Relaxed structures: Nb2CuAl3

In Nb2CuAl3, one Al atom in 12 was replaced by Si or Pb. All runs used one cell of 24 atoms, in which the atoms and the lattice relaxed.

Nb2CuAl3 (R-3m), relaxed in r2SCAN+SOC:
{"group": "R-3m", "cell": {"a": 5.128, "c": 11.907}, "sites": [["Al", "9d", 0, 0.5, 0.5], ["Cu", "3a", 0, 0, 0], ["Nb", "6c", 0, 0, 0.3777]]}

Si substituting for Al in Nb2CuAl3 (R-3m), 1 in 12, relaxed in r2SCAN:
{"group": "C2/m", "cell": {"a": 9.864, "b": 10.231, "c": 7.102, "beta": 92.87}, "sites": [["Al", "2b", 0, 0.5, 0], ["Al", "4f", 0.25, 0.25, 0.5], ["Al", "8j", 0.1244, 0.3749, 0.7498], ["Al", "8j", 0.1248, 0.1246, 0.7508], ["Cu", "4h", 0, 0.2494, 0.5], ["Cu", "4i", 0.2473, 0, 0.0022], ["Nb", "4i", 0.1269, 0, 0.3755], ["Nb", "4i", 0.1283, 0.5, 0.3766], ["Nb", "8j", 0.1213, 0.2488, 0.1216], ["Si", "2a", 0, 0, 0]]}

Si substituting for Al in Nb2CuAl3 (R-3m), 1 in 12, relaxed in PBEsol:
{"group": "C2/m", "cell": {"a": 9.819, "b": 10.192, "c": 7.073, "beta": 92.96}, "sites": [["Al", "2b", 0, 0.5, 0], ["Al", "4f", 0.25, 0.25, 0.5], ["Al", "8j", 0.1244, 0.3749, 0.7498], ["Al", "8j", 0.125, 0.1245, 0.7506], ["Cu", "4h", 0, 0.2494, 0.5], ["Cu", "4i", 0.2473, 0, 0.0023], ["Nb", "4i", 0.127, 0, 0.3753], ["Nb", "4i", 0.1283, 0.5, 0.3768], ["Nb", "8j", 0.1213, 0.2486, 0.1215], ["Si", "2a", 0, 0, 0]]}

Si substituting for Al in Nb2CuAl3 (R-3m), 1 in 12, relaxed in r2SCAN+SOC:
{"group": "C2/m", "cell": {"a": 9.864, "b": 10.23, "c": 7.102, "beta": 92.86}, "sites": [["Al", "2b", 0, 0.5, 0], ["Al", "4f", 0.25, 0.25, 0.5], ["Al", "8j", 0.1244, 0.3749, 0.7498], ["Al", "8j", 0.1248, 0.1246, 0.7508], ["Cu", "4h", 0, 0.2494, 0.5], ["Cu", "4i", 0.2473, 0, 0.0022], ["Nb", "4i", 0.1268, 0, 0.3754], ["Nb", "4i", 0.1282, 0.5, 0.3765], ["Nb", "8j", 0.1213, 0.2488, 0.1218], ["Si", "2a", 0, 0, 0]]}

Si substituting for Al in Nb2CuAl3 (R-3m), 1 in 12, relaxed in HSE06:
{"group": "C2/m", "cell": {"a": 9.863, "b": 10.219, "c": 7.1, "beta": 92.98}, "sites": [["Al", "2b", 0, 0.5, 0], ["Al", "4f", 0.25, 0.25, 0.5], ["Al", "8j", 0.1242, 0.3747, 0.7495], ["Al", "8j", 0.1252, 0.1246, 0.7502], ["Cu", "4h", 0, 0.249, 0.5], ["Cu", "4i", 0.2477, 0, 0.0019], ["Nb", "4i", 0.128, 0, 0.3758], ["Nb", "4i", 0.129, 0.5, 0.378], ["Nb", "8j", 0.1215, 0.2485, 0.1211], ["Si", "2a", 0, 0, 0]]}

Pb substituting for Al in Nb2CuAl3 (R-3m), 1 in 12, relaxed in r2SCAN:
{"group": "C2/m", "cell": {"a": 10.007, "b": 10.327, "c": 7.198, "beta": 93.59}, "sites": [["Al", "2b", 0, 0.5, 0], ["Al", "4f", 0.25, 0.25, 0.5], ["Al", "8j", 0.1244, 0.3747, 0.7496], ["Al", "8j", 0.1318, 0.1264, 0.7403], ["Cu", "4h", 0, 0.2501, 0.5], ["Cu", "4i", 0.2397, 0.5, 0.0062], ["Nb", "4i", 0.1291, 0.5, 0.3774], ["Nb", "4i", 0.1295, 0, 0.384], ["Nb", "8j", 0.1231, 0.2536, 0.1229], ["Pb", "2a", 0, 0, 0]]}

Pb substituting for Al in Nb2CuAl3 (R-3m), 1 in 12, relaxed in PBEsol:
{"group": "C2/m", "cell": {"a": 9.967, "b": 10.276, "c": 7.166, "beta": 93.7}, "sites": [["Al", "2b", 0, 0.5, 0], ["Al", "4f", 0.25, 0.25, 0.5], ["Al", "8j", 0.1245, 0.3748, 0.7497], ["Al", "8j", 0.1318, 0.1263, 0.7404], ["Cu", "4h", 0, 0.2503, 0.5], ["Cu", "4i", 0.2398, 0.5, 0.0064], ["Nb", "4i", 0.1287, 0.5, 0.3774], ["Nb", "4i", 0.129, 0, 0.384], ["Nb", "8j", 0.1232, 0.2536, 0.1229], ["Pb", "2a", 0, 0, 0]]}

Pb substituting for Al in Nb2CuAl3 (R-3m), 1 in 12, relaxed in r2SCAN+SOC:
{"group": "C2/m", "cell": {"a": 10.006, "b": 10.324, "c": 7.196, "beta": 93.55}, "sites": [["Al", "2b", 0, 0.5, 0], ["Al", "4f", 0.25, 0.25, 0.5], ["Al", "8j", 0.1244, 0.3747, 0.7495], ["Al", "8j", 0.1318, 0.1264, 0.7405], ["Cu", "4h", 0, 0.25, 0.5], ["Cu", "4i", 0.2398, 0.5, 0.0059], ["Nb", "4i", 0.1292, 0.5, 0.3772], ["Nb", "4i", 0.1293, 0, 0.3841], ["Nb", "8j", 0.1232, 0.2536, 0.1229], ["Pb", "2a", 0, 0, 0]]}
